Relaxed surfaces of Ca7Te6Sb2Mg2 (P-3m1)

Miller indices refer to the conventional cell with roughly a = 4.5 Å, c = 29.4 Å. A slab's termination, or an adsorbate's site, needn't be the most stable one. Unless it was free, the lattice is the bulk crystal's, which may come from another functional.

A (01-15) slab (28 Ca, 8 Mg, 8 Sb and 24 Te atoms), relaxed in r2SCAN+rVV10:
68
Lattice="4.5439 0 0 -2.2719 35.3618 0 0 0 27.001" pbc="T T F"
Mg 2.272 13.828 7.62
Sb 0 15.372 7.858
Ca 2.272 17.706 8.243
Te 0 19.92 8.222
Te 0 24.355 8.457
Ca 2.272 22.137 8.573
Te 0 28.796 8.559
Te 0 33.249 8.64
Te 2.272 2.344 8.724
Ca 2.272 26.57 8.721
Te 2.272 6.798 8.807
Sb 2.272 11.291 8.777
Ca 2.272 31.019 8.806
Ca 0 0.112 8.889
Ca 0 4.569 8.973
Ca 0 9.018 9.016
Mg 0 12.778 9.549
Mg 0 15.907 10.664
Sb 2.272 17.461 11.356
Ca 0 19.768 11.439
Te 2.272 22 11.67
Ca 0 24.241 11.663
Te 2.272 26.476 11.814
Ca 0 28.716 11.755
Ca 0 33.184 11.837
Ca 2.272 2.291 11.921
Te 2.272 30.948 11.898
Te 0 0.054 11.981
Ca 2.272 6.765 12.002
Te 0 4.523 12.065
Te 0 9.003 12.136
Ca 2.272 11.244 12.115
Sb 0 13.512 12.292
Mg 2.272 15.03 12.913
Mg 2.272 18.142 14.088
Sb 0 19.661 14.709
Ca 2.272 21.928 14.886
Te 0 24.169 14.865
Te 0 28.649 14.936
Ca 2.272 26.407 14.999
Te 0 33.119 15.02
Te 2.272 2.224 15.103
Ca 2.272 30.882 15.08
Ca 0 4.456 15.246
Te 2.272 6.697 15.187
Ca 2.272 35.35 15.164
Ca 0 8.931 15.338
Te 2.272 11.173 15.331
Ca 0 13.404 15.562
Sb 2.272 15.711 15.645
Mg 0 17.266 16.337
Mg 0 20.395 17.452
Ca 0 24.154 17.985
Ca 0 28.604 18.028
Ca 0 33.06 18.112
Ca 2.272 2.154 18.195
Sb 2.272 21.881 18.224
Te 2.272 26.374 18.194
Ca 2.272 6.602 18.28
Te 2.272 30.828 18.277
Te 0 4.376 18.442
Ca 2.272 11.036 18.428
Te 2.272 35.285 18.361
Te 0 8.818 18.544
Te 0 13.252 18.779
Ca 2.272 15.466 18.758
Sb 0 17.8 19.143
Mg 2.272 19.345 19.381

A (01-16) slab (28 Ca, 8 Mg, 8 Sb and 24 Te atoms), relaxed in r2SCAN+rVV10 with the first 34 atoms held:
68
Lattice="4.5439 0 0 0 37.6934 0 0 0 25.8815" pbc="T T F"
Sb 0 13.226 10.577
Ca 2.272 10.942 10.73
Te 0 8.709 10.841
Ca 2.272 6.475 10.954
Mg 2.272 14.802 10.993
Te 0 4.24 11.067
Ca 2.272 2.005 11.181
Te 0 37.463 11.294
Ca 2.272 35.229 11.407
Te 0 32.994 11.52
Ca 2.272 30.759 11.633
Te 0 28.524 11.747
Mg 2.272 17.961 11.821
Ca 2.272 26.289 11.86
Te 0 24.054 11.973
Ca 2.272 21.822 12.084
Sb 0 19.538 12.237
Sb 2.272 15.691 13.645
Ca 0 13.407 13.798
Te 2.272 11.174 13.909
Ca 0 8.94 14.022
Te 2.272 6.705 14.135
Mg 0 17.267 14.061
Ca 0 4.47 14.248
Te 2.272 2.235 14.361
Ca 0 0 14.474
Te 2.272 35.459 14.588
Ca 0 33.224 14.701
Te 2.272 30.989 14.814
Mg 0 20.426 14.888
Ca 0 28.754 14.927
Te 2.272 26.519 15.04
Ca 0 24.287 15.151
Sb 2.272 22.003 15.304
Sb 2.272 10.625 7.435
Te 2.272 6.193 7.749
Ca 0 8.416 7.726
Te 2.272 1.784 7.959
Ca 0 4.018 7.995
Mg 0 11.913 8.02
Te 2.272 35.038 8.179
Ca 0 37.28 8.222
Te 2.272 30.583 8.4
Ca 0 32.836 8.449
Te 2.272 26.114 8.626
Ca 0 28.389 8.678
Te 2.272 21.645 8.855
Ca 0 23.938 8.898
Mg 0 15.569 8.971
Sb 2.272 17.106 9.06
Ca 0 19.489 9.111
Ca 2.272 15.739 16.77
Sb 0 18.123 16.821
Mg 2.272 19.66 16.911
Ca 2.272 11.29 16.983
Te 0 13.583 17.027
Ca 2.272 6.839 17.203
Te 0 9.114 17.256
Ca 2.272 2.393 17.433
Te 0 4.646 17.481
Te 0 0.19 17.702
Ca 2.272 35.642 17.66
Mg 2.272 23.316 17.861
Ca 2.272 31.211 17.886
Te 0 33.445 17.922
Te 0 29.036 18.133
Ca 2.272 26.813 18.155
Sb 0 24.604 18.447
